Relaxed structures from a DFT study of an adlayer of (CH3)3CN on Al-terminated Al3Ta(110)

They can include metastable forms and reference structures, such as a clean host or a free molecule. Learned potentials proposed many of the starting structures, and made any amorphous part.

A slab (Al88C12H27N3Ta24), relaxed in rev-vdW-DF2 with the first 64 atoms held:
154
Lattice="13.8361 0 0 -3.2695 13.4442 0 0 0 27.5" pbc="T T F"
Al 2.39 0.84 6
Al 9.308 0.84 6
Al 0.252 2.521 6
Al 7.17 2.521 6
Al 5.032 4.201 6
Al 11.95 4.201 6
Al 2.893 5.882 6
Al 9.811 5.882 6
Al 0.755 7.562 6
Al 7.673 7.562 6
Al -1.383 9.243 6
Al 5.535 9.243 6
Al 3.397 10.923 6
Al 10.315 10.923 6
Al 1.259 12.604 6
Al 8.177 12.604 6
Al 0 0 7.36
Ta 6.918 0 7.36
Al 4.78 1.681 7.36
Ta 11.698 1.681 7.36
Ta 2.642 3.361 7.36
Al 9.56 3.361 7.36
Al 0.503 5.042 7.36
Ta 7.421 5.042 7.36
Ta -1.635 6.722 7.36
Al 5.283 6.722 7.36
Ta 3.145 8.403 7.36
Al 10.063 8.403 7.36
Al 1.007 10.083 7.36
Ta 7.925 10.083 7.36
Ta -1.131 11.764 7.36
Al 5.787 11.764 7.36
Al 2.39 0.84 8.72
Al 9.308 0.84 8.72
Al 0.252 2.521 8.72
Al 7.17 2.521 8.72
Al 5.032 4.201 8.72
Al 11.95 4.201 8.72
Al 2.893 5.882 8.72
Al 9.811 5.882 8.72
Al 0.755 7.562 8.72
Al 7.673 7.562 8.72
Al -1.383 9.243 8.72
Al 5.535 9.243 8.72
Al 3.397 10.923 8.72
Al 10.315 10.923 8.72
Al 1.259 12.604 8.72
Al 8.177 12.604 8.72
Ta 0 0 10.079
Al 6.918 0 10.079
Ta 4.78 1.681 10.079
Al 11.698 1.681 10.079
Al 2.642 3.361 10.079
Ta 9.56 3.361 10.079
Ta 0.503 5.042 10.079
Al 7.421 5.042 10.079
Al -1.635 6.722 10.079
Ta 5.283 6.722 10.079
Al 3.145 8.403 10.079
Ta 10.063 8.403 10.079
Ta 1.007 10.083 10.079
Al 7.925 10.083 10.079
Al -1.131 11.764 10.079
Ta 5.787 11.764 10.079
Al 2.381 0.831 11.407
Al 9.302 0.845 11.405
Al 0.25 2.522 11.409
Al 7.167 2.534 11.426
Al 5.048 4.207 11.448
Al 11.951 4.2 11.409
Al 2.904 5.888 11.415
Al 9.804 5.871 11.408
Al 0.759 7.574 11.415
Al 7.66 7.553 11.41
Al 5.518 9.238 11.432
Al -1.381 9.26 11.448
Al 3.396 10.906 11.432
Al 10.328 10.924 11.426
Al 1.253 12.589 11.41
Al 8.183 12.599 11.406
Ta 11.704 1.688 12.775
Ta 2.637 3.361 12.781
Ta -1.633 6.718 12.781
Ta 7.923 10.071 12.757
Ta 3.638 13.439 12.757
Al 4.761 1.667 12.919
Ta 7.424 5.001 12.892
Ta 3.17 8.434 12.883
Al 10.055 8.381 12.919
Ta -1.171 11.757 12.892
Al 5.799 11.779 12.911
Al 13.808 0.013 12.992
Al 9.579 3.336 12.993
Al 0.501 5.038 12.991
Al 5.294 6.715 12.989
Al 0.998 10.091 12.989
Al 2.378 0.868 14.05
Al 7.23 2.364 14.04
Al 0.251 2.53 14.044
Al 11.959 4.203 14.044
Al 10.148 10.946 14.04
Al 9.339 0.808 14.052
Al 4.92 4.214 14.101
Al 2.87 5.896 14.054
Al 9.841 5.877 14.051
Al 0.774 7.543 14.054
Al 7.721 7.537 14.056
Al -1.345 9.138 14.1
Al 5.684 9.221 14.06
Al 3.34 11.063 14.06
Al 1.223 12.644 14.058
Al 8.138 12.626 14.053
N 6.574 3.873 14.912
N 4.059 9.566 14.904
N -2.066 10.664 14.912
H 8.908 4.642 16.279
H 3.861 7.229 16.344
H 1.844 8.79 16.348
H 10.348 12.553 16.34
H -1.795 13.108 16.296
H 8.706 2.873 16.368
C 6.825 4.001 16.387
H 6.886 6.166 16.39
C 3.926 9.396 16.388
C -2.002 10.939 16.386
H 0.102 11.446 16.39
H 5.499 7.908 16.543
H 2.093 10.546 16.535
H 6.36 1.891 16.749
C 8.308 3.836 16.732
H 5.267 5.478 16.693
H -0.234 9.722 16.712
H 9.864 10.051 16.748
C -2.473 12.356 16.727
C 4.442 8.032 16.826
H 11.215 8.892 16.844
C 2.477 9.555 16.825
H 5.835 10.405 16.755
H 4.425 11.496 16.758
H 4.949 2.976 16.852
C 6.342 5.353 16.896
C -0.581 10.751 16.902
C 6.024 2.886 17.085
C 10.908 9.924 17.081
C 4.777 10.493 17.055
H 8.453 3.873 17.822
H -2.493 12.5 17.818
H 4.365 7.91 17.918
H 2.378 9.458 17.918
H 6.501 5.452 17.981
H -0.52 10.938 17.985
H 6.147 2.94 18.178
H 10.936 10.052 18.175
H 4.721 10.419 18.152

A slab (Al88C12H27N3Ta24), relaxed in rev-vdW-DF2 with the first 64 atoms held:
154
Lattice="13.8361 0 0 -3.2695 13.4442 0 0 0 27.5" pbc="T T F"
Al 2.39 0.84 6
Al 9.308 0.84 6
Al 0.252 2.521 6
Al 7.17 2.521 6
Al 5.032 4.201 6
Al 11.95 4.201 6
Al 2.893 5.882 6
Al 9.811 5.882 6
Al 0.755 7.562 6
Al 7.673 7.562 6
Al -1.383 9.243 6
Al 5.535 9.243 6
Al 3.397 10.923 6
Al 10.315 10.923 6
Al 1.259 12.604 6
Al 8.177 12.604 6
Al 0 0 7.36
Ta 6.918 0 7.36
Al 4.78 1.681 7.36
Ta 11.698 1.681 7.36
Ta 2.642 3.361 7.36
Al 9.56 3.361 7.36
Al 0.503 5.042 7.36
Ta 7.421 5.042 7.36
Ta -1.635 6.722 7.36
Al 5.283 6.722 7.36
Ta 3.145 8.403 7.36
Al 10.063 8.403 7.36
Al 1.007 10.083 7.36
Ta 7.925 10.083 7.36
Ta -1.131 11.764 7.36
Al 5.787 11.764 7.36
Al 2.39 0.84 8.72
Al 9.308 0.84 8.72
Al 0.252 2.521 8.72
Al 7.17 2.521 8.72
Al 5.032 4.201 8.72
Al 11.95 4.201 8.72
Al 2.893 5.882 8.72
Al 9.811 5.882 8.72
Al 0.755 7.562 8.72
Al 7.673 7.562 8.72
Al -1.383 9.243 8.72
Al 5.535 9.243 8.72
Al 3.397 10.923 8.72
Al 10.315 10.923 8.72
Al 1.259 12.604 8.72
Al 8.177 12.604 8.72
Ta 0 0 10.079
Al 6.918 0 10.079
Ta 4.78 1.681 10.079
Al 11.698 1.681 10.079
Al 2.642 3.361 10.079
Ta 9.56 3.361 10.079
Ta 0.503 5.042 10.079
Al 7.421 5.042 10.079
Al -1.635 6.722 10.079
Ta 5.283 6.722 10.079
Al 3.145 8.403 10.079
Ta 10.063 8.403 10.079
Ta 1.007 10.083 10.079
Al 7.925 10.083 10.079
Al -1.131 11.764 10.079
Ta 5.787 11.764 10.079
Al 2.389 0.842 11.41
Al 9.303 0.836 11.404
Al 0.238 2.518 11.44
Al 7.166 2.516 11.402
Al 5.024 4.194 11.408
Al 11.95 4.187 11.441
Al 2.896 5.886 11.408
Al 9.812 5.88 11.405
Al 0.758 7.565 11.408
Al 7.673 7.575 11.43
Al -1.389 9.233 11.407
Al 5.542 9.247 11.448
Al 3.398 10.931 11.449
Al 10.311 10.919 11.404
Al 1.271 12.607 11.429
Al 8.174 12.6 11.393
Ta 2.637 3.384 12.777
Ta 7.403 5.035 12.771
Ta -1.612 6.722 12.778
Ta 3.139 8.395 12.782
Ta -1.135 11.743 12.765
Ta 6.895 0.005 12.884
Ta 11.7 1.685 12.883
Al 5.265 6.707 12.939
Al 0.992 10.059 12.936
Ta 7.941 10.062 12.874
Al 4.753 1.701 12.983
Al 9.549 3.378 12.977
Al 0.518 5.06 12.952
Al 10.089 8.379 12.981
Al 5.771 11.742 12.986
Al -3.248 13.438 12.978
Al 2.375 0.844 14.046
Al 9.294 0.843 14.029
Al 7.156 2.555 14.029
Al 9.816 5.87 14.035
Al 10.353 10.915 14.032
Al 1.112 12.633 14.05
Al 8.183 12.592 14.008
Al 0.366 2.498 14.08
Al 5.011 4.21 14.053
Al 11.9 4.307 14.081
Al 2.889 5.892 14.062
Al 7.729 7.44 14.056
Al 0.766 7.56 14.062
Al -1.371 9.226 14.054
Al 5.46 9.258 14.1
Al 3.425 10.844 14.101
N 12.542 2.754 14.905
N 7.124 8.984 14.913
N 2.745 12.387 14.913
H 9.555 8.965 16.163
H 12.152 0.332 16.291
H 4.706 0.9 16.319
H 6.423 1.383 16.307
H 10.233 1.962 16.273
H 6.591 11.229 16.261
H 4.992 13.048 16.332
C 12.345 2.501 16.371
C 7.394 9.204 16.375
H 8.363 11.155 16.417
C 2.85 12.668 16.383
H 0 0.899 16.453
H 10.521 3.703 16.523
C 5.705 0.659 16.723
H 8.708 7.479 16.69
C 7.419 10.691 16.742
H 4.549 11.367 16.742
C 12.795 1.091 16.765
C 10.882 2.693 16.783
C 8.732 8.578 16.788
H 0.853 11.864 16.795
H 0.44 3.406 16.865
H -0.921 4.556 16.86
H 6.194 7.447 16.869
H 5.289 8.982 16.938
H 2.156 10.649 16.857
C 4.271 12.424 16.884
C -0.624 3.528 17.125
C 1.898 11.693 17.102
C 6.262 8.509 17.154
H 5.675 0.799 17.815
H 8.961 8.816 17.838
H 7.335 10.822 17.833
H 12.732 0.957 17.856
H 10.765 2.555 17.869
H 4.359 12.657 17.957
H -0.728 3.408 18.214
H 6.435 8.568 18.24
H 1.958 11.818 18.195

A slab (Al88C12H27N3Ta24), relaxed in rev-vdW-DF2 with the first 64 atoms held:
154
Lattice="13.8361 0 0 -3.2695 13.4442 0 0 0 27.5" pbc="T T F"
Al 2.39 0.84 6
Al 9.308 0.84 6
Al 0.252 2.521 6
Al 7.17 2.521 6
Al 5.032 4.201 6
Al 11.95 4.201 6
Al 2.893 5.882 6
Al 9.811 5.882 6
Al 0.755 7.562 6
Al 7.673 7.562 6
Al -1.383 9.243 6
Al 5.535 9.243 6
Al 3.397 10.923 6
Al 10.315 10.923 6
Al 1.259 12.604 6
Al 8.177 12.604 6
Al 0 0 7.36
Ta 6.918 0 7.36
Al 4.78 1.681 7.36
Ta 11.698 1.681 7.36
Ta 2.642 3.361 7.36
Al 9.56 3.361 7.36
Al 0.503 5.042 7.36
Ta 7.421 5.042 7.36
Ta -1.635 6.722 7.36
Al 5.283 6.722 7.36
Ta 3.145 8.403 7.36
Al 10.063 8.403 7.36
Al 1.007 10.083 7.36
Ta 7.925 10.083 7.36
Ta -1.131 11.764 7.36
Al 5.787 11.764 7.36
Al 2.39 0.84 8.72
Al 9.308 0.84 8.72
Al 0.252 2.521 8.72
Al 7.17 2.521 8.72
Al 5.032 4.201 8.72
Al 11.95 4.201 8.72
Al 2.893 5.882 8.72
Al 9.811 5.882 8.72
Al 0.755 7.562 8.72
Al 7.673 7.562 8.72
Al -1.383 9.243 8.72
Al 5.535 9.243 8.72
Al 3.397 10.923 8.72
Al 10.315 10.923 8.72
Al 1.259 12.604 8.72
Al 8.177 12.604 8.72
Ta 0 0 10.079
Al 6.918 0 10.079
Ta 4.78 1.681 10.079
Al 11.698 1.681 10.079
Al 2.642 3.361 10.079
Ta 9.56 3.361 10.079
Ta 0.503 5.042 10.079
Al 7.421 5.042 10.079
Al -1.635 6.722 10.079
Ta 5.283 6.722 10.079
Al 3.145 8.403 10.079
Ta 10.063 8.403 10.079
Ta 1.007 10.083 10.079
Al 7.925 10.083 10.079
Al -1.131 11.764 10.079
Ta 5.787 11.764 10.079
Al 2.388 0.841 11.405
Al 9.304 0.837 11.393
Al 0.238 2.518 11.441
Al 7.166 2.516 11.404
Al 5.024 4.193 11.407
Al 11.95 4.187 11.44
Al 2.895 5.886 11.408
Al 9.813 5.881 11.41
Al 0.759 7.566 11.408
Al 7.673 7.575 11.428
Al -1.388 9.234 11.408
Al 5.542 9.246 11.45
Al 3.399 10.931 11.448
Al 10.311 10.919 11.402
Al 1.271 12.607 11.43
Al 8.173 12.598 11.403
Ta 2.636 3.384 12.778
Ta 7.402 5.033 12.765
Ta -1.611 6.722 12.777
Ta 3.139 8.395 12.782
Ta -1.133 11.744 12.771
Ta 6.893 0.011 12.873
Ta 11.7 1.684 12.882
Al 5.263 6.702 12.936
Al 0.996 10.062 12.939
Ta 7.936 10.062 12.884
Al 4.75 1.7 12.98
Al 9.548 3.381 12.978
Al 0.518 5.06 12.952
Al 10.089 8.381 12.983
Al 5.769 11.743 12.986
Al -3.25 13.438 12.977
Al 2.377 0.842 14.037
Al 9.295 0.843 14.009
Al 7.153 2.555 14.031
Al 9.818 5.869 14.045
Al 7.736 7.427 14.049
Al 10.351 10.918 14.028
Al 8.183 12.591 14.028
Al 0.366 2.497 14.081
Al 5.012 4.209 14.054
Al 11.901 4.306 14.081
Al 2.888 5.892 14.062
Al 0.767 7.56 14.062
Al -1.37 9.225 14.053
Al 5.452 9.251 14.102
Al 3.429 10.854 14.1
Al 1.126 12.63 14.056
N 12.542 2.752 14.905
N 7.112 8.956 14.914
N 2.77 12.408 14.913
H 5.472 1.33 16.158
H 12.186 0.324 16.291
H 10.243 1.924 16.27
H 9.336 8.164 16.306
H 9.384 9.947 16.307
H 7.208 11.293 16.333
H 5.076 12.399 16.257
H 7.874 0.664 16.417
C 12.343 2.498 16.371
C 7.366 9.123 16.383
C 2.922 12.723 16.373
H 0.021 0.918 16.466
H 10.5 3.672 16.508
H 4.215 0.172 16.686
C 8.859 9.07 16.718
C 4.365 13.083 16.74
C 5.281 0.442 16.784
C 12.811 1.095 16.769
C 10.876 2.67 16.777
H 7.076 6.989 16.795
H 5.69 10.45 16.756
H 0.424 3.43 16.868
H -0.954 4.561 16.863
H 5.579 7.955 16.859
C 6.784 10.44 16.889
H 3.179 10.622 16.939
H 1.481 11.159 16.87
C -0.643 3.537 17.127
C 6.654 7.961 17.103
C 2.5 11.465 17.155
H 5.459 0.72 17.835
H 9.006 9.069 17.809
H 4.513 13.03 17.831
H 12.741 0.96 17.86
H 10.757 2.538 17.863
H 6.998 10.584 17.96
H -0.746 3.414 18.216
H 6.762 8.05 18.195
H 2.519 11.649 18.24

A slab (Al88C12H27N3Ta24), relaxed in rev-vdW-DF2 with the first 64 atoms held:
154
Lattice="13.8361 0 0 -3.2695 13.4442 0 0 0 27.5" pbc="T T F"
Al 2.39 0.84 6
Al 9.308 0.84 6
Al 0.252 2.521 6
Al 7.17 2.521 6
Al 5.032 4.201 6
Al 11.95 4.201 6
Al 2.893 5.882 6
Al 9.811 5.882 6
Al 0.755 7.562 6
Al 7.673 7.562 6
Al -1.383 9.243 6
Al 5.535 9.243 6
Al 3.397 10.923 6
Al 10.315 10.923 6
Al 1.259 12.604 6
Al 8.177 12.604 6
Al 0 0 7.36
Ta 6.918 0 7.36
Al 4.78 1.681 7.36
Ta 11.698 1.681 7.36
Ta 2.642 3.361 7.36
Al 9.56 3.361 7.36
Al 0.503 5.042 7.36
Ta 7.421 5.042 7.36
Ta -1.635 6.722 7.36
Al 5.283 6.722 7.36
Ta 3.145 8.403 7.36
Al 10.063 8.403 7.36
Al 1.007 10.083 7.36
Ta 7.925 10.083 7.36
Ta -1.131 11.764 7.36
Al 5.787 11.764 7.36
Al 2.39 0.84 8.72
Al 9.308 0.84 8.72
Al 0.252 2.521 8.72
Al 7.17 2.521 8.72
Al 5.032 4.201 8.72
Al 11.95 4.201 8.72
Al 2.893 5.882 8.72
Al 9.811 5.882 8.72
Al 0.755 7.562 8.72
Al 7.673 7.562 8.72
Al -1.383 9.243 8.72
Al 5.535 9.243 8.72
Al 3.397 10.923 8.72
Al 10.315 10.923 8.72
Al 1.259 12.604 8.72
Al 8.177 12.604 8.72
Ta 0 0 10.079
Al 6.918 0 10.079
Ta 4.78 1.681 10.079
Al 11.698 1.681 10.079
Al 2.642 3.361 10.079
Ta 9.56 3.361 10.079
Ta 0.503 5.042 10.079
Al 7.421 5.042 10.079
Al -1.635 6.722 10.079
Ta 5.283 6.722 10.079
Al 3.145 8.403 10.079
Ta 10.063 8.403 10.079
Ta 1.007 10.083 10.079
Al 7.925 10.083 10.079
Al -1.131 11.764 10.079
Ta 5.787 11.764 10.079
Al 9.311 0.843 11.408
Al 2.39 0.853 11.43
Al 0.259 2.525 11.448
Al 7.164 2.511 11.407
Al 5.028 4.197 11.404
Al 11.951 4.208 11.45
Al 2.891 5.878 11.393
Al 9.824 5.885 11.428
Al 0.751 7.558 11.403
Al 7.672 7.564 11.41
Al -1.387 9.238 11.402
Al 5.521 9.24 11.44
Al 3.397 10.909 11.441
Al 10.307 10.917 11.408
Al 1.26 12.602 11.405
Al 8.18 12.608 11.408
Ta 6.941 0 12.777
Ta 11.692 1.673 12.782
Ta 7.418 5.021 12.765
Ta 7.92 10.107 12.777
Ta -1.15 11.757 12.771
Ta 2.658 3.34 12.873
Al 9.545 3.337 12.936
Ta 12.178 6.727 12.884
Ta 3.148 8.406 12.882
Al 10.548 13.429 12.939
Al 4.806 1.657 12.98
Al 0.488 5.019 12.986
Al 5.305 6.716 12.978
Al 10.036 8.423 12.983
Al 0.996 10.1 12.977
Al 5.801 11.782 12.952
Al 5.069 4.193 14.031
Al 2.899 5.87 14.009
Al 9.665 5.911 14.049
Al 0.741 7.566 14.028
Al 7.659 7.566 14.045
Al -1.397 9.277 14.028
Al 1.264 12.592 14.037
Al 2.447 0.718 14.056
Al 9.319 0.838 14.062
Al 0.177 2.536 14.1
Al 7.182 2.504 14.054
Al 11.977 4.123 14.102
Al 5.648 9.22 14.08
Al 10.294 10.932 14.053
Al 3.347 11.03 14.081
Al 8.172 12.615 14.062
N 1.843 2.263 14.912
N 11.298 5.666 14.913
N 3.988 9.476 14.905
H 4.277 2.274 16.158
H 1.285 4.5 16.257
H -0.29 6.307 16.334
H 3.707 7.048 16.275
H 10.006 7.643 16.304
H 11.728 8.107 16.307
H 1.707 8.577 16.287
C 2.113 2.485 16.372
H 3.058 4.449 16.416
C 11.399 5.952 16.383
C 3.788 9.224 16.37
H 5.352 7.697 16.498
H 1.906 10.339 16.476
H 3.45 0.778 16.685
C 2.119 3.973 16.74
C 10.998 7.391 16.717
C 3.46 1.877 16.783
H -0.754 4.634 16.758
H 9.392 5.171 16.793
C 4.293 7.836 16.775
C 2.316 9.357 16.771
H 0.937 0.713 16.869
H 0.011 2.235 16.938
H 10.682 3.941 16.858
C -1.02 5.695 16.89
H 5.674 10.221 16.862
H 4.258 11.304 16.865
C 10.436 4.988 17.102
C 4.605 10.29 17.126
C 0.992 1.776 17.154
H 3.687 2.116 17.834
H 2.033 4.103 17.83
H 10.961 7.534 17.808
H 4.2 7.692 17.863
H 2.202 9.25 17.861
H -0.931 5.937 17.96
H 1.165 1.838 18.24
H 10.496 5.114 18.194
H 4.509 10.162 18.215

A slab (Al88C16H36N4Ta24), relaxed in rev-vdW-DF2 with the first 64 atoms held:
168
Lattice="13.8361 0 0 -3.2695 13.4442 0 0 0 27.5" pbc="T T F"
Al 2.39 0.84 6
Al 9.308 0.84 6
Al 0.252 2.521 6
Al 7.17 2.521 6
Al 5.032 4.201 6
Al 11.95 4.201 6
Al 2.893 5.882 6
Al 9.811 5.882 6
Al 0.755 7.562 6
Al 7.673 7.562 6
Al -1.383 9.243 6
Al 5.535 9.243 6
Al 3.397 10.923 6
Al 10.315 10.923 6
Al 1.259 12.604 6
Al 8.177 12.604 6
Al 0 0 7.36
Ta 6.918 0 7.36
Al 4.78 1.681 7.36
Ta 11.698 1.681 7.36
Ta 2.642 3.361 7.36
Al 9.56 3.361 7.36
Al 0.503 5.042 7.36
Ta 7.421 5.042 7.36
Ta -1.635 6.722 7.36
Al 5.283 6.722 7.36
Ta 3.145 8.403 7.36
Al 10.063 8.403 7.36
Al 1.007 10.083 7.36
Ta 7.925 10.083 7.36
Ta -1.131 11.764 7.36
Al 5.787 11.764 7.36
Al 2.39 0.84 8.72
Al 9.308 0.84 8.72
Al 0.252 2.521 8.72
Al 7.17 2.521 8.72
Al 5.032 4.201 8.72
Al 11.95 4.201 8.72
Al 2.893 5.882 8.72
Al 9.811 5.882 8.72
Al 0.755 7.562 8.72
Al 7.673 7.562 8.72
Al -1.383 9.243 8.72
Al 5.535 9.243 8.72
Al 3.397 10.923 8.72
Al 10.315 10.923 8.72
Al 1.259 12.604 8.72
Al 8.177 12.604 8.72
Ta 0 0 10.079
Al 6.918 0 10.079
Ta 4.78 1.681 10.079
Al 11.698 1.681 10.079
Al 2.642 3.361 10.079
Ta 9.56 3.361 10.079
Ta 0.503 5.042 10.079
Al 7.421 5.042 10.079
Al -1.635 6.722 10.079
Ta 5.283 6.722 10.079
Al 3.145 8.403 10.079
Ta 10.063 8.403 10.079
Ta 1.007 10.083 10.079
Al 7.925 10.083 10.079
Al -1.131 11.764 10.079
Ta 5.787 11.764 10.079
Al 2.376 0.835 11.406
Al 9.312 0.854 11.403
Al 0.236 2.52 11.437
Al 7.17 2.538 11.425
Al 5.048 4.204 11.442
Al 11.952 4.186 11.437
Al 2.907 5.889 11.414
Al 9.81 5.867 11.406
Al 0.759 7.578 11.414
Al 7.66 7.553 11.411
Al 5.517 9.238 11.431
Al -1.384 9.259 11.442
Al 3.396 10.905 11.431
Al 10.331 10.928 11.425
Al 1.253 12.589 11.411
Al 8.189 12.611 11.403
Ta 2.642 3.36 12.766
Ta -1.636 6.723 12.766
Ta 7.921 10.08 12.754
Ta 3.646 13.441 12.754
Al 4.767 1.663 12.909
Ta 11.715 1.703 12.868
Ta 7.404 5.008 12.884
Al 0.519 5.061 12.912
Ta 3.168 8.432 12.886
Al 10.049 8.386 12.909
Ta -1.161 11.738 12.884
Al 5.798 11.779 12.906
Al 13.833 0.005 12.986
Al 9.565 3.36 12.986
Al 5.284 6.717 12.994
Al 1.001 10.083 12.994
Al 2.424 0.837 14.046
Al 9.323 0.802 14.041
Al 7.222 2.37 14.04
Al 9.799 5.914 14.047
Al 10.156 10.939 14.039
Al 8.136 12.61 14.042
Al 0.381 2.512 14.072
Al 4.9 4.211 14.083
Al 11.91 4.325 14.073
Al 2.862 5.89 14.065
Al 0.77 7.534 14.066
Al 7.71 7.549 14.06
Al -1.343 9.118 14.083
Al 5.683 9.226 14.057
Al 3.345 11.064 14.057
Al 1.236 12.637 14.06
N 6.538 3.865 14.913
N 4.068 9.577 14.913
N -2.067 10.628 14.913
N 12.643 2.883 14.993
H 8.797 4.709 16.313
H -1.755 13.02 16.32
H 8.66 2.932 16.383
C 6.75 3.994 16.392
H 6.75 6.156 16.391
H 3.841 7.252 16.362
H 1.853 8.844 16.355
C 3.941 9.416 16.397
C -1.993 10.864 16.391
H 0.114 11.349 16.388
H 10.379 12.486 16.372
H 11.982 0.606 16.466
H 10.586 1.704 16.464
C 12.513 2.718 16.485
H 5.49 7.905 16.545
H 2.128 10.594 16.56
H 0.517 1.557 16.686
H 6.345 1.869 16.742
H 10.95 4.232 16.687
H 5.146 5.427 16.679
H -0.236 9.625 16.69
H 9.864 9.99 16.742
H 4.899 2.909 16.814
C 8.229 3.876 16.757
C 4.438 8.046 16.837
H 11.202 8.815 16.81
C 2.496 9.595 16.84
H 5.866 10.396 16.756
H 4.474 11.509 16.753
C -2.443 12.278 16.755
C 11.598 1.555 16.869
H 0.742 3.321 16.863
H 12.612 4.867 16.863
C 6.222 5.331 16.894
C -0.572 10.653 16.896
C 0.069 2.478 17.09
C 5.97 2.853 17.071
C 11.952 4.014 17.09
C 10.908 9.846 17.07
C 4.81 10.504 17.056
H 8.367 3.906 17.849
H -2.456 12.416 17.848
H 4.368 7.929 17.93
H 2.398 9.488 17.932
H 11.527 1.466 17.965
H 6.366 5.436 17.98
H -0.502 10.825 17.982
H 0.011 2.369 18.185
H 6.067 2.91 18.167
H 11.86 3.932 18.185
H 10.942 9.951 18.166
H 4.755 10.437 18.154

A slab (Al88C16H36N4Ta24), relaxed in rev-vdW-DF2 with the first 64 atoms held:
168
Lattice="13.8361 0 0 -3.2695 13.4442 0 0 0 27.5" pbc="T T F"
Al 2.39 0.84 6
Al 9.308 0.84 6
Al 0.252 2.521 6
Al 7.17 2.521 6
Al 5.032 4.201 6
Al 11.95 4.201 6
Al 2.893 5.882 6
Al 9.811 5.882 6
Al 0.755 7.562 6
Al 7.673 7.562 6
Al -1.383 9.243 6
Al 5.535 9.243 6
Al 3.397 10.923 6
Al 10.315 10.923 6
Al 1.259 12.604 6
Al 8.177 12.604 6
Al 0 0 7.36
Ta 6.918 0 7.36
Al 4.78 1.681 7.36
Ta 11.698 1.681 7.36
Ta 2.642 3.361 7.36
Al 9.56 3.361 7.36
Al 0.503 5.042 7.36
Ta 7.421 5.042 7.36
Ta -1.635 6.722 7.36
Al 5.283 6.722 7.36
Ta 3.145 8.403 7.36
Al 10.063 8.403 7.36
Al 1.007 10.083 7.36
Ta 7.925 10.083 7.36
Ta -1.131 11.764 7.36
Al 5.787 11.764 7.36
Al 2.39 0.84 8.72
Al 9.308 0.84 8.72
Al 0.252 2.521 8.72
Al 7.17 2.521 8.72
Al 5.032 4.201 8.72
Al 11.95 4.201 8.72
Al 2.893 5.882 8.72
Al 9.811 5.882 8.72
Al 0.755 7.562 8.72
Al 7.673 7.562 8.72
Al -1.383 9.243 8.72
Al 5.535 9.243 8.72
Al 3.397 10.923 8.72
Al 10.315 10.923 8.72
Al 1.259 12.604 8.72
Al 8.177 12.604 8.72
Ta 0 0 10.079
Al 6.918 0 10.079
Ta 4.78 1.681 10.079
Al 11.698 1.681 10.079
Al 2.642 3.361 10.079
Ta 9.56 3.361 10.079
Ta 0.503 5.042 10.079
Al 7.421 5.042 10.079
Al -1.635 6.722 10.079
Ta 5.283 6.722 10.079
Al 3.145 8.403 10.079
Ta 10.063 8.403 10.079
Ta 1.007 10.083 10.079
Al 7.925 10.083 10.079
Al -1.131 11.764 10.079
Ta 5.787 11.764 10.079
Al 9.304 0.837 11.382
Al 2.393 0.852 11.401
Al 0.247 2.527 11.444
Al 7.161 2.52 11.406
Al 5.008 4.193 11.437
Al 11.952 4.191 11.439
Al 2.897 5.873 11.431
Al 9.814 5.879 11.41
Al 0.764 7.563 11.404
Al 7.677 7.576 11.424
Al -1.386 9.236 11.407
Al 5.544 9.249 11.446
Al 3.397 10.931 11.441
Al 10.312 10.919 11.4
Al 1.273 12.61 11.432
Al 8.173 12.598 11.402
Ta 7.408 5.034 12.758
Ta -1.628 6.728 12.771
Ta 3.141 8.4 12.767
Ta -1.135 11.755 12.77
Ta 11.705 1.682 12.87
Ta 2.638 3.4 12.871
Al 5.287 6.726 12.871
Al 0.993 10.072 12.932
Ta 7.938 10.059 12.879
Ta 3.635 13.436 12.866
Al 4.769 1.692 12.974
Al 9.554 3.378 12.969
Al 0.497 5.076 12.954
Al 10.087 8.384 12.984
Al 5.775 11.735 12.985
Al -3.253 13.44 12.972
Al 2.371 0.832 14.025
Al 9.305 0.835 13.988
Al 7.195 2.519 14.034
Al 9.812 5.863 14.045
Al 10.35 10.925 14.023
Al 8.187 12.591 14.023
Al 0.328 2.493 14.089
Al 5.146 4.18 14.082
Al 11.888 4.306 14.084
Al 2.846 6.026 14.072
Al 7.739 7.425 14.053
Al 0.721 7.602 14.05
Al -1.377 9.239 14.053
Al 5.455 9.25 14.108
Al 3.43 10.834 14.082
Al 1.135 12.626 14.065
N 12.499 2.743 14.92
N 7.112 8.948 14.924
N 2.782 12.379 14.913
N 3.551 4.556 14.969
H 12.575 0.313 16.221
H 5.504 1.242 16.211
H 10.162 3.199 16.244
H 5.13 12.39 16.181
H 10.311 1.416 16.252
H 9.344 8.144 16.3
H 9.415 9.926 16.284
H 7.253 11.3 16.321
H 7.889 0.634 16.418
H 3.539 2.222 16.377
C 12.222 2.462 16.368
H 1.869 2.811 16.428
H 1.413 5.358 16.442
C 7.386 9.129 16.387
C 2.973 12.654 16.375
C 3.37 4.384 16.452
H 4.266 0.062 16.746
H 0.177 1.245 16.707
C 10.723 2.349 16.669
C 8.882 9.06 16.708
C 4.418 13.036 16.712
C 5.328 0.347 16.831
C 12.918 1.173 16.821
C 2.882 2.984 16.816
H 5.459 3.854 16.837
H 7.08 7.007 16.825
H 5.732 10.478 16.768
H 12.252 4.579 16.918
H 5.129 5.608 16.857
H 2.766 6.445 16.866
H 5.593 7.994 16.895
H 3.277 10.545 16.887
C 6.826 10.457 16.889
H 1.569 11.057 16.872
H 0.009 3.786 16.98
C 2.371 5.421 16.985
C 4.727 4.623 17.136
C 6.671 7.986 17.129
C 2.591 11.373 17.139
C 12.776 3.644 17.183
H 10.553 2.329 17.757
H 9.039 9.067 17.798
H 4.602 12.947 17.795
H 5.522 0.614 17.883
H 12.699 0.962 17.88
H 2.865 2.848 17.91
H 7.055 10.607 17.956
H 2.165 5.261 18.055
H 4.629 4.585 18.233
H 6.791 8.083 18.22
H 2.635 11.533 18.228
H 12.648 3.474 18.263
